Relaxed structures from a DFT study of an adlayer of CH3O on Si-terminated Mo3Si(110)

They can include metastable forms and reference structures, such as a clean host or a free molecule. Learned potentials proposed many of the starting structures, and made any amorphous part.

A slab (C12H36Mo48O12Si24), relaxed in rev-vdW-DF2 with the first 32 atoms held:
132
Lattice="11.9807 0 0 -3.9936 11.2955 0 0 0 25" pbc="T T F"
Si 5.99 0 6
Si 9.984 1.412 6
Si 1.997 2.824 6
Si 5.99 4.236 6
Si -1.997 5.648 6
Si 1.997 7.06 6
Si 5.99 8.472 6
Si -1.997 9.884 6
Mo 0.499 0.706 6.865
Mo 3.494 0.706 6.865
Mo -0.499 3.53 6.865
Mo 8.486 3.53 6.865
Mo 4.493 6.354 6.865
Mo 7.488 6.354 6.865
Mo 0.499 9.178 6.865
Mo 3.494 9.178 6.865
Mo 7.987 0.706 7.729
Mo 5.99 2.118 7.729
Mo 3.994 3.53 7.729
Mo 1.997 4.942 7.729
Mo 0 6.354 7.729
Mo -1.997 7.766 7.729
Mo 7.987 9.178 7.729
Mo 5.99 10.589 7.729
Mo 1.498 2.118 8.594
Mo 10.483 2.118 8.594
Mo 6.489 4.942 8.594
Mo 9.485 4.942 8.594
Mo 2.496 7.766 8.594
Mo 5.491 7.766 8.594
Mo -1.498 10.589 8.594
Mo 1.498 10.589 8.594
Si 11.953 -0.001 9.415
Si 0.029 4.228 9.417
Si 3.966 5.647 9.415
Si 4.022 9.876 9.416
Si 3.977 1.418 9.46
Si 8.003 2.82 9.455
Si 7.971 7.066 9.46
Si 0.016 8.467 9.455
Mo 6.513 0.752 10.304
Mo 5.468 3.479 10.303
Mo -1.474 6.4 10.304
Mo -2.519 9.127 10.303
Mo 9.404 0.647 10.397
Mo 2.571 3.582 10.418
Mo 1.417 6.295 10.397
Mo 6.564 9.23 10.418
Mo 1.984 0.68 11.137
Mo -0.012 2.111 11.071
Mo 9.99 3.567 11.118
Mo 5.977 6.329 11.137
Mo 3.982 7.759 11.071
Mo 2.003 9.214 11.118
Mo 7.987 4.951 11.157
Mo 0 10.599 11.158
Mo 0.281 4.768 12.004
Mo 3.71 5.112 12.004
Mo 4.274 10.416 12.003
Mo 7.704 10.759 12.004
Mo 4.581 2.055 12.068
Mo 7.408 2.2 12.054
Mo 8.572 7.702 12.067
Mo -0.577 7.848 12.054
Si 9.944 1.456 12.726
Si 1.957 7.104 12.727
Si 1.993 2.755 12.755
Si 5.986 8.403 12.756
Si 5.993 0.021 12.889
Si 6.003 4.221 12.877
Si -1.994 5.67 12.889
Si -1.986 9.867 12.877
O 10.816 0.411 13.859
O 8.874 2.237 13.87
O 3.256 2.388 13.918
O 0.982 3.699 13.853
O 2.83 6.057 13.859
O 0.887 7.884 13.87
O 7.248 8.039 13.919
O 4.97 9.347 13.851
O 6.409 4.34 14.54
O -1.579 9.978 14.541
O 5.812 0.074 14.578
O 9.793 5.725 14.575
H 0.684 0.846 14.704
H 4.678 6.489 14.708
H 3.043 0.508 14.818
H 7.026 6.165 14.832
C 11.598 0.966 14.929
C 3.61 6.608 14.932
H -0.61 2.034 15.044
H 7.671 1.012 15.06
C 3.222 1.552 15.094
H -0.302 6.636 15.051
C 7.213 7.21 15.101
H 3.383 7.676 15.052
C 8.403 1.823 15.162
H 10.188 3.79 15.242
C 1.218 4.072 15.214
C 0.411 7.462 15.158
H 2.198 9.433 15.248
C 5.197 9.726 15.212
H 4.501 3.986 15.324
H 8.489 9.64 15.32
H 2.293 4.166 15.414
H 0.723 5.026 15.406
H 6.27 9.835 15.415
H 4.687 10.673 15.4
H 4.2 1.63 15.579
H 7.902 2.689 15.608
C 5.563 3.985 15.616
C 9.754 4.742 15.583
H 8.196 7.282 15.579
H -0.112 8.318 15.597
C -2.432 9.647 15.619
C 1.75 10.382 15.579
H 9.245 1.519 15.802
H 2.441 1.909 15.782
H 1.254 7.178 15.807
H 6.44 7.577 15.791
H 11.354 0.432 15.862
H 0.789 3.307 15.881
H 8.711 4.561 15.891
H 3.365 6.07 15.862
H 4.777 8.956 15.879
H 0.699 10.196 15.855
H 5.812 2.975 15.989
H -2.184 8.646 16.015
H 5.71 4.705 16.442
H -2.29 10.385 16.431
H -1.657 5.103 16.46
H 2.291 10.742 16.474

A slab (C12H36Mo48O12Si24), relaxed in rev-vdW-DF2 with the first 32 atoms held:
132
Lattice="11.9807 0 0 -3.9936 11.2955 0 0 0 25" pbc="T T F"
Si 5.99 0 6
Si 9.984 1.412 6
Si 1.997 2.824 6
Si 5.99 4.236 6
Si -1.997 5.648 6
Si 1.997 7.06 6
Si 5.99 8.472 6
Si -1.997 9.884 6
Mo 0.499 0.706 6.865
Mo 3.494 0.706 6.865
Mo -0.499 3.53 6.865
Mo 8.486 3.53 6.865
Mo 4.493 6.354 6.865
Mo 7.488 6.354 6.865
Mo 0.499 9.178 6.865
Mo 3.494 9.178 6.865
Mo 7.987 0.706 7.729
Mo 5.99 2.118 7.729
Mo 3.994 3.53 7.729
Mo 1.997 4.942 7.729
Mo 0 6.354 7.729
Mo -1.997 7.766 7.729
Mo 7.987 9.178 7.729
Mo 5.99 10.589 7.729
Mo 1.498 2.118 8.594
Mo 10.483 2.118 8.594
Mo 6.489 4.942 8.594
Mo 9.485 4.942 8.594
Mo 2.496 7.766 8.594
Mo 5.491 7.766 8.594
Mo -1.498 10.589 8.594
Mo 1.498 10.589 8.594
Si 11.952 0 9.414
Si 0.029 4.227 9.418
Si 3.964 5.649 9.411
Si 4.021 9.876 9.418
Si 3.98 1.418 9.464
Si 8.003 2.82 9.456
Si 7.973 7.068 9.458
Si 0.016 8.468 9.455
Mo 6.513 0.754 10.31
Mo 5.469 3.484 10.304
Mo -1.475 6.4 10.308
Mo -2.519 9.126 10.304
Mo 9.401 0.649 10.396
Mo 2.574 3.578 10.413
Mo 1.411 6.293 10.394
Mo 6.561 9.226 10.414
Mo 1.986 0.68 11.138
Mo -0.011 2.111 11.074
Mo 9.99 3.567 11.117
Mo 5.977 6.33 11.129
Mo 3.978 7.758 11.072
Mo 2.002 9.216 11.118
Mo 7.99 4.952 11.151
Mo 0.001 10.602 11.161
Mo 0.279 4.765 12.011
Mo 3.699 5.111 11.989
Mo 4.272 10.417 12.005
Mo 7.695 10.753 11.993
Mo 4.613 2.069 12.09
Mo 7.395 2.207 12.071
Mo 8.578 7.697 12.074
Mo -0.583 7.849 12.06
Si 9.952 1.445 12.723
Si 1.953 7.101 12.718
Si 2.006 2.753 12.755
Si 5.981 8.402 12.761
Si 5.999 0.014 12.902
Si 6.016 4.266 12.878
Si -1.992 5.662 12.897
Si -1.989 9.874 12.869
O 2.781 6.007 13.838
O 10.809 0.373 13.85
O 8.895 2.234 13.868
O 3.272 2.374 13.916
O 1.001 3.678 13.869
O 0.89 7.889 13.866
O 7.219 8.001 13.926
O 4.952 9.328 13.856
O 6.314 4.548 14.539
O -1.659 10.037 14.544
O 5.831 0.057 14.594
O 9.712 5.662 14.577
H 0.688 0.576 14.747
H 3.308 0.483 14.809
H 4.582 6.111 14.835
C 11.63 0.888 14.913
H -0.405 1.984 14.933
C 3.56 6.489 14.943
H 3.567 7.588 14.949
H -0.245 6.557 15.004
H 7.696 1.029 15.085
C 3.204 1.533 15.086
H 7.785 6.413 15.13
C 0.408 7.43 15.136
C 8.462 1.811 15.171
H 10.337 3.763 15.176
C 1.292 4.04 15.225
C 7.123 7.281 15.173
C 5.183 9.692 15.222
H 6.098 6.946 15.348
H 2.23 9.418 15.275
H 5.794 2.701 15.369
H 2.373 4.031 15.407
H 0.894 5.036 15.419
H -2.392 8.271 15.387
H 6.247 9.886 15.402
H 4.599 10.589 15.442
C -2.402 9.364 15.543
H 2.246 1.681 15.602
C 5.709 3.784 15.564
C 9.926 4.699 15.583
H -0.181 8.242 15.571
H 8.527 9.696 15.556
C 1.725 10.349 15.578
H 8.023 2.684 15.663
H 4.636 4.024 15.673
H 9.316 1.458 15.766
H 4.02 1.824 15.759
H 1.248 7.199 15.808
H 0.664 10.124 15.774
H 11.272 0.48 15.874
H 0.803 3.322 15.904
H 3.126 6.115 15.885
H 4.851 8.874 15.881
H 7.424 7.953 15.991
H 8.97 4.477 16.087
H -1.356 5.1 16.342
H 6.214 4.018 16.518
H -1.951 9.594 16.525
H 2.185 10.719 16.513

A slab (C12H36Mo48O12Si24), relaxed in rev-vdW-DF2 with the first 32 atoms held:
132
Lattice="11.9807 0 0 -3.9936 11.2955 0 0 0 25" pbc="T T F"
Si 5.99 0 6
Si 9.984 1.412 6
Si 1.997 2.824 6
Si 5.99 4.236 6
Si -1.997 5.648 6
Si 1.997 7.06 6
Si 5.99 8.472 6
Si -1.997 9.884 6
Mo 0.499 0.706 6.865
Mo 3.494 0.706 6.865
Mo -0.499 3.53 6.865
Mo 8.486 3.53 6.865
Mo 4.493 6.354 6.865
Mo 7.488 6.354 6.865
Mo 0.499 9.178 6.865
Mo 3.494 9.178 6.865
Mo 7.987 0.706 7.729
Mo 5.99 2.118 7.729
Mo 3.994 3.53 7.729
Mo 1.997 4.942 7.729
Mo 0 6.354 7.729
Mo -1.997 7.766 7.729
Mo 7.987 9.178 7.729
Mo 5.99 10.589 7.729
Mo 1.498 2.118 8.594
Mo 10.483 2.118 8.594
Mo 6.489 4.942 8.594
Mo 9.485 4.942 8.594
Mo 2.496 7.766 8.594
Mo 5.491 7.766 8.594
Mo -1.498 10.589 8.594
Mo 1.498 10.589 8.594
Si 0.03 4.229 9.409
Si 3.965 5.652 9.412
Si 4.024 9.873 9.411
Si 7.965 11.293 9.417
Si 3.978 1.418 9.465
Si 7.999 2.818 9.453
Si 7.975 7.071 9.467
Si 0.01 8.469 9.462
Mo 6.507 0.75 10.304
Mo 5.47 3.485 10.303
Mo -1.479 6.398 10.319
Mo -2.514 9.119 10.326
Mo 9.399 0.65 10.39
Mo 2.577 3.58 10.41
Mo 1.406 6.3 10.39
Mo 6.577 9.229 10.415
Mo 1.987 0.686 11.145
Mo -0.011 2.112 11.058
Mo 9.987 3.566 11.094
Mo 5.983 6.338 11.138
Mo 3.983 7.762 11.073
Mo 1.994 9.213 11.115
Mo 7.987 4.956 11.155
Mo 0.002 10.599 11.175
Mo 0.279 4.769 11.986
Mo 3.711 5.114 11.989
Mo 4.26 10.415 11.983
Mo 7.712 10.758 12.005
Mo 4.615 2.066 12.093
Mo 7.375 2.202 12.068
Mo 8.61 7.697 12.132
Mo -0.624 7.82 12.112
Si 9.957 1.464 12.704
Si 1.975 7.084 12.709
Si 5.95 8.46 12.75
Si 2.019 2.757 12.751
Si 6.003 0.012 12.907
Si 6.015 4.263 12.878
Si 9.967 5.583 12.925
Si -1.974 9.903 12.905
O 10.822 0.44 13.847
O 8.83 2.185 13.803
O 0.98 3.688 13.812
O 4.916 9.417 13.845
O 3.294 2.421 13.915
O 2.82 6.015 13.851
O 0.894 7.85 13.857
O 7.176 8.096 13.934
O 6.335 4.515 14.545
O 9.931 4.945 14.517
O -1.592 10.122 14.567
O 2.005 11.29 14.617
H 0.656 0.969 14.698
H 4.665 6.2 14.774
C 11.565 1.044 14.916
H 0.02 6.298 14.938
C 3.635 6.55 14.909
H 3.615 7.648 14.882
H -0.692 2.102 15.014
H 7.088 6.321 15.022
H 2.546 0.859 15.098
C 3.307 1.643 15.129
C 0.434 7.3 15.097
H 4.286 1.161 15.206
C 8.49 2.144 15.192
C 1.032 3.94 15.219
C 6.999 7.4 15.18
C 5.078 9.913 15.178
H 4.588 10.889 15.245
H 7.599 1.513 15.331
H 2.237 9.349 15.342
H 8.475 9.746 15.322
H 6.14 10.003 15.439
H 5.763 2.747 15.499
H 8.279 3.173 15.505
H 0.06 4.357 15.51
H 1.841 4.642 15.457
H -0.35 7.967 15.476
H 0.587 10.028 15.464
C 1.659 10.267 15.533
C 5.648 3.839 15.583
H 4.569 4.067 15.574
H 9.616 6.683 15.635
H 6.012 7.622 15.604
C -2.449 9.775 15.634
C 9.622 5.586 15.734
H 9.323 1.743 15.785
H 1.195 3.001 15.762
H 1.258 7.259 15.828
H 11.339 0.512 15.855
H 3.248 6.194 15.879
H 7.764 7.759 15.88
H 4.587 9.222 15.884
H 3.156 2.315 15.988
H -2.189 8.782 16.046
H 8.633 5.264 16.104
H -2.336 10.515 16.448
H 6.07 4.168 16.549
H -1.605 5.314 16.498
H 1.892 10.628 16.55

A slab (C13H39Mo48O13Si24), relaxed in rev-vdW-DF2 with the first 32 atoms held:
137
Lattice="11.9807 0 0 -3.9936 11.2955 0 0 0 25" pbc="T T F"
Si 5.99 0 6
Si 9.984 1.412 6
Si 1.997 2.824 6
Si 5.99 4.236 6
Si -1.997 5.648 6
Si 1.997 7.06 6
Si 5.99 8.472 6
Si -1.997 9.884 6
Mo 0.499 0.706 6.865
Mo 3.494 0.706 6.865
Mo -0.499 3.53 6.865
Mo 8.486 3.53 6.865
Mo 4.493 6.354 6.865
Mo 7.488 6.354 6.865
Mo 0.499 9.178 6.865
Mo 3.494 9.178 6.865
Mo 7.987 0.706 7.729
Mo 5.99 2.118 7.729
Mo 3.994 3.53 7.729
Mo 1.997 4.942 7.729
Mo 0 6.354 7.729
Mo -1.997 7.766 7.729
Mo 7.987 9.178 7.729
Mo 5.99 10.589 7.729
Mo 1.498 2.118 8.594
Mo 10.483 2.118 8.594
Mo 6.489 4.942 8.594
Mo 9.485 4.942 8.594
Mo 2.496 7.766 8.594
Mo 5.491 7.766 8.594
Mo -1.498 10.589 8.594
Mo 1.498 10.589 8.594
Si 11.951 0.007 9.395
Si 3.98 1.443 9.425
Si 0.039 4.228 9.409
Si 3.987 5.627 9.433
Si 7.977 7.062 9.444
Si 4.025 9.887 9.41
Si 7.984 2.829 9.49
Si 0.01 8.471 9.45
Mo 6.532 0.757 10.339
Mo -1.479 6.39 10.297
Mo -2.524 9.119 10.287
Mo 9.4 0.663 10.403
Mo 5.474 3.453 10.437
Mo 2.582 3.646 10.442
Mo 1.429 6.303 10.383
Mo 6.567 9.228 10.381
Mo 1.983 0.684 11.105
Mo 0.005 2.128 11.062
Mo 9.995 3.572 11.127
Mo 5.988 6.354 11.101
Mo 3.982 7.751 11.072
Mo 2.007 9.226 11.085
Mo 0.005 10.594 11.147
Mo 8.015 4.979 11.172
Mo 4.403 1.829 12.017
Mo 0.288 4.795 11.994
Mo 4.284 10.417 12.002
Mo 7.747 10.737 11.959
Mo 3.64 5.264 12.13
Mo 8.596 7.702 12.085
Mo -0.653 7.859 12.067
Mo 7.518 2.118 12.158
Si 10.128 1.388 12.703
Si 1.98 2.759 12.722
Si 1.794 7.276 12.687
Si 5.984 8.445 12.7
Si 6.055 4.287 12.767
Si -1.979 5.635 12.931
Si -1.995 9.887 12.869
Si 2.014 11.265 12.927
O 11.039 0.333 13.847
O 3.325 2.389 13.845
O 1.106 3.833 13.819
O 9.075 2 13.924
O 4.852 4.944 13.91
O 2.595 6.306 13.884
O 7.244 8.02 13.869
O 0.727 8.066 13.86
O 5.03 9.367 13.859
O 6.633 3.188 13.994
H 0.884 0.951 14.628
O 9.933 5.058 14.575
H 7.775 6.187 14.623
H 4.362 7.049 14.646
O -1.706 10.109 14.556
O 2.154 11.07 14.625
H 2.976 8.154 14.783
H 2.998 0.619 14.914
C -0.186 0.989 14.872
H -0.009 6.409 14.869
C 7.132 7.029 14.889
C 3.293 7.106 14.857
C 3.454 1.607 15.045
H -0.514 2.032 14.957
H 8.325 3.814 15.019
H 6.102 6.663 14.978
C 0.262 7.452 15.06
C 8.844 1.382 15.203
H 4.529 1.484 15.228
C 7.253 3.697 15.187
C 0.904 3.994 15.221
C 4.446 4.49 15.209
H 8.35 9.658 15.243
H 9.449 0.488 15.298
H 7.786 1.107 15.29
H 3.356 4.46 15.256
C 5.184 9.499 15.271
H 0.411 10.125 15.3
H 4.85 3.501 15.419
H -0.177 4.05 15.405
H -0.617 8.012 15.391
H 6.821 4.665 15.455
H 6.142 9.982 15.517
H 1.38 4.927 15.559
C -2.586 9.713 15.588
H 4.341 10.09 15.649
C 1.406 10.435 15.644
H 11.618 0.482 15.833
H 1.333 3.148 15.774
C 9.826 5.686 15.832
H -2.315 6.77 15.753
H 1.031 7.504 15.848
H 7.454 7.467 15.848
H 5.171 8.512 15.755
H 2.998 2.138 15.897
H 3.08 6.716 15.863
H 9.135 2.095 15.99
H 7.042 2.998 16.008
H 4.826 5.2 15.962
H -2.313 8.72 15.988
H 1.95 9.548 16.017
H 8.981 5.257 16.403
H -1.24 5.519 16.432
H -2.511 10.435 16.421
H 1.293 11.13 16.499

A slab (C13H39Mo48O13Si24), relaxed in rev-vdW-DF2 with the first 32 atoms held:
137
Lattice="11.9807 0 0 -3.9936 11.2955 0 0 0 25" pbc="T T F"
Si 5.99 0 6
Si 9.984 1.412 6
Si 1.997 2.824 6
Si 5.99 4.236 6
Si -1.997 5.648 6
Si 1.997 7.06 6
Si 5.99 8.472 6
Si -1.997 9.884 6
Mo 0.499 0.706 6.865
Mo 3.494 0.706 6.865
Mo -0.499 3.53 6.865
Mo 8.486 3.53 6.865
Mo 4.493 6.354 6.865
Mo 7.488 6.354 6.865
Mo 0.499 9.178 6.865
Mo 3.494 9.178 6.865
Mo 7.987 0.706 7.729
Mo 5.99 2.118 7.729
Mo 3.994 3.53 7.729
Mo 1.997 4.942 7.729
Mo 0 6.354 7.729
Mo -1.997 7.766 7.729
Mo 7.987 9.178 7.729
Mo 5.99 10.589 7.729
Mo 1.498 2.118 8.594
Mo 10.483 2.118 8.594
Mo 6.489 4.942 8.594
Mo 9.485 4.942 8.594
Mo 2.496 7.766 8.594
Mo 5.491 7.766 8.594
Mo -1.498 10.589 8.594
Mo 1.498 10.589 8.594
Si 3.959 1.436 9.425
Si 0.039 4.216 9.435
Si 3.981 5.628 9.44
Si 7.967 7.075 9.44
Si 4.027 9.873 9.437
Si 7.978 11.283 9.408
Si 7.975 2.837 9.469
Si 0.005 8.461 9.451
Mo 6.518 0.736 10.288
Mo 9.456 0.662 10.303
Mo -1.472 6.381 10.295
Mo -2.545 9.126 10.302
Mo 5.45 3.455 10.412
Mo 1.438 6.281 10.409
Mo 6.554 9.285 10.441
Mo 2.569 3.629 10.457
Mo 1.959 0.657 11.127
Mo -0.044 2.082 11.106
Mo 9.97 3.546 11.15
Mo 8.008 4.977 11.145
Mo 5.987 6.358 11.086
Mo 3.978 7.763 11.075
Mo 2.018 9.215 11.092
Mo 0.002 10.583 11.147
Mo 4.412 1.815 11.99
Mo 0.276 4.747 12.031
Mo 8.563 7.669 12.043
Mo -0.579 7.828 12.027
Mo 7.548 2.014 12.059
Mo 3.67 5.244 12.132
Mo 4.395 10.682 12.069
Mo 7.671 10.913 12.186
Si 2.019 2.698 12.738
Si 6.128 4.227 12.729
Si 1.864 7.264 12.709
Si 5.983 8.441 12.704
Si -1.933 9.83 12.819
Si 9.924 1.523 12.858
Si -1.96 5.674 12.922
Si 2.008 11.242 12.903
O 1.136 3.709 13.85
O 7.232 8.025 13.841
O 4.907 9.275 13.787
O 3.408 2.353 13.854
O 6.793 3.102 13.89
O 4.969 4.874 13.886
O 2.664 6.236 13.881
O 0.747 7.945 13.89
O 7.703 10.963 14.172
O 10.05 2.098 14.471
O -1.619 9.906 14.494
H 1.476 0.675 14.586
O 9.67 5.731 14.6
O 2.215 11.019 14.585
H 4.41 6.971 14.73
H 3.352 0.471 14.784
H 8.572 3.542 14.817
H 0.256 6.166 14.838
C 0.438 0.611 14.932
H -0.024 1.6 14.856
H 6.22 6.551 14.91
C 3.336 6.984 14.916
H 2.99 8.025 14.903
C 3.692 1.496 14.975
C 7.509 3.586 15.035
C 7.084 7.217 15.019
H 4.782 1.494 15.103
H 7.992 6.617 15.125
C 0.338 7.236 15.06
C 4.661 4.421 15.215
H -2.421 8.111 15.189
C 5.083 9.623 15.168
H 0.534 9.942 15.227
C 1.144 3.791 15.275
H 3.578 4.384 15.34
H 7.225 4.62 15.261
H 6.086 10.038 15.321
H 8.525 1.055 15.447
H 5.084 3.433 15.395
H -0.64 7.606 15.364
H 4.307 10.356 15.411
C -2.321 9.167 15.484
C 9.532 1.464 15.63
H 0.132 3.6 15.649
H 1.474 4.79 15.588
H -3.333 9.564 15.64
C 1.481 10.354 15.599
H 1.818 3.039 15.695
H 10.305 4.061 15.667
C 10.025 5.113 15.811
H 4.944 8.729 15.795
H 3.214 1.877 15.893
H 7.256 2.941 15.891
H 5.093 5.134 15.937
H 3.11 6.526 15.89
H 1.058 7.404 15.877
H 6.953 7.87 15.895
H 0.454 0.301 15.996
H 10.193 0.658 15.973
H 2.09 9.536 16.022
H -1.122 5.642 16.306
H 9.464 2.214 16.436
H -1.751 9.233 16.427
H 1.272 11.062 16.424
H 9.161 5.153 16.502

A slab (C13H39Mo48O13Si24), relaxed in rev-vdW-DF2 with the first 32 atoms held:
137
Lattice="11.9807 0 0 -3.9936 11.2955 0 0 0 25" pbc="T T F"
Si 5.99 0 6
Si 9.984 1.412 6
Si 1.997 2.824 6
Si 5.99 4.236 6
Si -1.997 5.648 6
Si 1.997 7.06 6
Si 5.99 8.472 6
Si -1.997 9.884 6
Mo 0.499 0.706 6.865
Mo 3.494 0.706 6.865
Mo -0.499 3.53 6.865
Mo 8.486 3.53 6.865
Mo 4.493 6.354 6.865
Mo 7.488 6.354 6.865
Mo 0.499 9.178 6.865
Mo 3.494 9.178 6.865
Mo 7.987 0.706 7.729
Mo 5.99 2.118 7.729
Mo 3.994 3.53 7.729
Mo 1.997 4.942 7.729
Mo 0 6.354 7.729
Mo -1.997 7.766 7.729
Mo 7.987 9.178 7.729
Mo 5.99 10.589 7.729
Mo 1.498 2.118 8.594
Mo 10.483 2.118 8.594
Mo 6.489 4.942 8.594
Mo 9.485 4.942 8.594
Mo 2.496 7.766 8.594
Mo 5.491 7.766 8.594
Mo -1.498 10.589 8.594
Mo 1.498 10.589 8.594
Si 11.951 0.007 9.395
Si 3.981 1.443 9.425
Si 0.038 4.228 9.409
Si 3.987 5.626 9.433
Si 7.977 7.062 9.444
Si 4.025 9.887 9.41
Si 7.984 2.829 9.49
Si 0.01 8.471 9.45
Mo 6.532 0.757 10.339
Mo -1.479 6.39 10.298
Mo -2.524 9.119 10.287
Mo 9.4 0.663 10.403
Mo 5.474 3.453 10.437
Mo 2.581 3.646 10.442
Mo 1.429 6.303 10.383
Mo 6.567 9.228 10.381
Mo 1.983 0.684 11.105
Mo 0.005 2.128 11.062
Mo 9.995 3.572 11.126
Mo 5.988 6.354 11.101
Mo 3.982 7.751 11.072
Mo 2.007 9.226 11.085
Mo 0.005 10.594 11.146
Mo 8.014 4.979 11.172
Mo 4.403 1.829 12.017
Mo 0.287 4.795 11.993
Mo 4.284 10.417 12.002
Mo 7.747 10.737 11.96
Mo 3.64 5.263 12.129
Mo 8.596 7.702 12.085
Mo -0.653 7.859 12.067
Mo 7.518 2.118 12.158
Si 10.127 1.388 12.703
Si 1.979 2.759 12.723
Si 1.794 7.275 12.687
Si 5.984 8.445 12.7
Si 6.055 4.287 12.767
Si -1.979 5.634 12.93
Si -1.995 9.887 12.869
Si 2.014 11.265 12.927
O 11.036 0.333 13.847
O 3.325 2.389 13.845
O 1.104 3.831 13.82
O 9.074 2 13.923
O 4.852 4.944 13.91
O 2.594 6.304 13.884
O 7.244 8.021 13.869
O 0.727 8.065 13.86
O 5.029 9.365 13.859
O 6.633 3.188 13.994
H 0.88 0.951 14.632
O 9.932 5.058 14.575
H 7.773 6.187 14.623
H 4.361 7.047 14.646
O -1.707 10.11 14.556
O 2.151 11.069 14.625
H 2.975 8.152 14.784
H 2.997 0.619 14.914
C -0.19 0.988 14.874
H -0.008 6.407 14.869
C 7.133 7.031 14.89
C 3.292 7.104 14.857
C 3.454 1.608 15.045
H -0.519 2.03 14.96
H 8.325 3.814 15.021
H 6.102 6.668 14.983
C 0.262 7.451 15.06
C 8.841 1.381 15.201
H 4.528 1.484 15.228
C 7.252 3.698 15.188
C 0.903 3.992 15.222
C 4.446 4.489 15.209
H 8.351 9.658 15.245
H 9.442 0.484 15.294
H 7.782 1.11 15.288
H 3.356 4.459 15.256
C 5.181 9.497 15.271
H 0.409 10.123 15.3
H 4.851 3.5 15.419
H -0.178 4.049 15.405
H -0.618 8.009 15.391
H 6.821 4.666 15.454
H 6.139 9.98 15.517
H 1.38 4.923 15.56
C -2.586 9.716 15.59
H 4.338 10.089 15.648
C 1.404 10.434 15.644
H 11.612 0.48 15.834
H 1.329 3.145 15.774
C 9.825 5.687 15.832
H -2.314 6.771 15.752
H 1.03 7.503 15.848
H 7.458 7.469 15.848
H 5.167 8.51 15.755
H 2.998 2.139 15.897
H 3.079 6.714 15.863
H 9.135 2.091 15.989
H 7.041 2.998 16.009
H 4.826 5.2 15.963
H -2.311 8.724 15.992
H 1.948 9.548 16.017
H 8.98 5.259 16.403
H -1.24 5.52 16.431
H -2.51 10.439 16.421
H 1.29 11.128 16.499

A slab (C13H39Mo48O13Si24), relaxed in rev-vdW-DF2 with the first 32 atoms held:
137
Lattice="11.9807 0 0 -3.9936 11.2955 0 0 0 25" pbc="T T F"
Si 5.99 0 6
Si 9.984 1.412 6
Si 1.997 2.824 6
Si 5.99 4.236 6
Si -1.997 5.648 6
Si 1.997 7.06 6
Si 5.99 8.472 6
Si -1.997 9.884 6
Mo 0.499 0.706 6.865
Mo 3.494 0.706 6.865
Mo -0.499 3.53 6.865
Mo 8.486 3.53 6.865
Mo 4.493 6.354 6.865
Mo 7.488 6.354 6.865
Mo 0.499 9.178 6.865
Mo 3.494 9.178 6.865
Mo 7.987 0.706 7.729
Mo 5.99 2.118 7.729
Mo 3.994 3.53 7.729
Mo 1.997 4.942 7.729
Mo 0 6.354 7.729
Mo -1.997 7.766 7.729
Mo 7.987 9.178 7.729
Mo 5.99 10.589 7.729
Mo 1.498 2.118 8.594
Mo 10.483 2.118 8.594
Mo 6.489 4.942 8.594
Mo 9.485 4.942 8.594
Mo 2.496 7.766 8.594
Mo 5.491 7.766 8.594
Mo -1.498 10.589 8.594
Mo 1.498 10.589 8.594
Si 3.962 1.438 9.425
Si 0.039 4.214 9.429
Si 3.981 5.628 9.439
Si 7.967 7.073 9.443
Si 4.027 9.873 9.438
Si 7.977 11.283 9.405
Si 7.973 2.837 9.467
Si 0.004 8.464 9.456
Mo 6.518 0.737 10.293
Mo 9.452 0.66 10.305
Mo -1.473 6.379 10.296
Mo -2.544 9.125 10.303
Mo 5.452 3.457 10.421
Mo 1.434 6.289 10.401
Mo 6.56 9.279 10.439
Mo 2.569 3.63 10.454
Mo 1.958 0.661 11.12
Mo -0.047 2.081 11.105
Mo 9.97 3.542 11.141
Mo 8.007 4.977 11.148
Mo 5.989 6.353 11.085
Mo 3.979 7.762 11.077
Mo 2.018 9.217 11.096
Mo 0.006 10.585 11.148
Mo 4.406 1.811 11.995
Mo 0.28 4.756 12.008
Mo 7.545 2.026 12.058
Mo 3.667 5.248 12.128
Mo 8.593 7.671 12.065
Mo -0.614 7.814 12.057
Mo 4.398 10.672 12.071
Mo 7.668 10.907 12.174
Si 2.006 2.71 12.732
Si 1.852 7.262 12.704
Si 5.985 8.432 12.695
Si 6.134 4.236 12.751
Si -1.926 9.86 12.814
Si 9.91 1.516 12.859
Si -1.97 5.638 12.94
Si 2.014 11.253 12.91
O 3.383 2.341 13.845
O 1.16 3.782 13.82
O 7.239 7.98 13.827
O 4.949 9.272 13.805
O 6.791 3.114 13.908
O 4.94 4.875 13.884
O 2.651 6.249 13.882
O 0.741 7.958 13.885
O 7.708 10.948 14.16
H 1.441 0.753 14.482
O 10.015 2.067 14.47
O -1.627 9.963 14.496
O 9.809 5.123 14.562
O 2.215 11.05 14.598
H 7.829 6.223 14.731
H 4.4 6.992 14.702
H -0.088 1.585 14.849
H 0.143 6.208 14.826
H 3.27 0.516 14.877
C 0.432 0.625 14.89
C 3.328 7.012 14.9
C 7.129 7.046 14.907
H 2.991 8.055 14.874
C 3.626 1.542 15.019
H 8.495 3.502 15.001
H 6.117 6.633 14.963
C 0.326 7.263 15.06
H -2.462 8.164 15.088
H 4.713 1.522 15.169
C 7.417 3.453 15.154
C 0.895 3.791 15.225
C 4.577 4.428 15.2
C 5.168 9.558 15.195
H 0.523 9.983 15.226
H 3.486 4.388 15.277
H 6.156 10.012 15.331
H 4.995 3.444 15.404
H -0.188 3.688 15.373
H -0.596 7.719 15.415
H 8.559 0.982 15.498
H 7.056 4.425 15.514
C -2.335 9.197 15.451
H 4.37 10.239 15.51
C 9.554 1.43 15.647
H -3.341 9.598 15.638
C 1.477 10.373 15.601
H 1.412 2.96 15.718
H 1.256 4.739 15.651
H 7.37 7.564 15.85
H 5.102 8.628 15.781
H 0.529 0.309 15.948
H 3.136 1.993 15.897
H 7.143 2.677 15.885
H 4.975 5.145 15.936
C 9.875 5.492 15.913
H 3.112 6.569 15.883
H 1.087 7.352 15.851
H 10.25 0.649 15.982
H 2.075 9.536 16.005
H 9.597 6.542 16.096
H -1.096 5.337 16.333
H 9.486 2.187 16.446
H -1.758 9.19 16.393
H 1.283 11.067 16.441
H 9.181 4.857 16.495
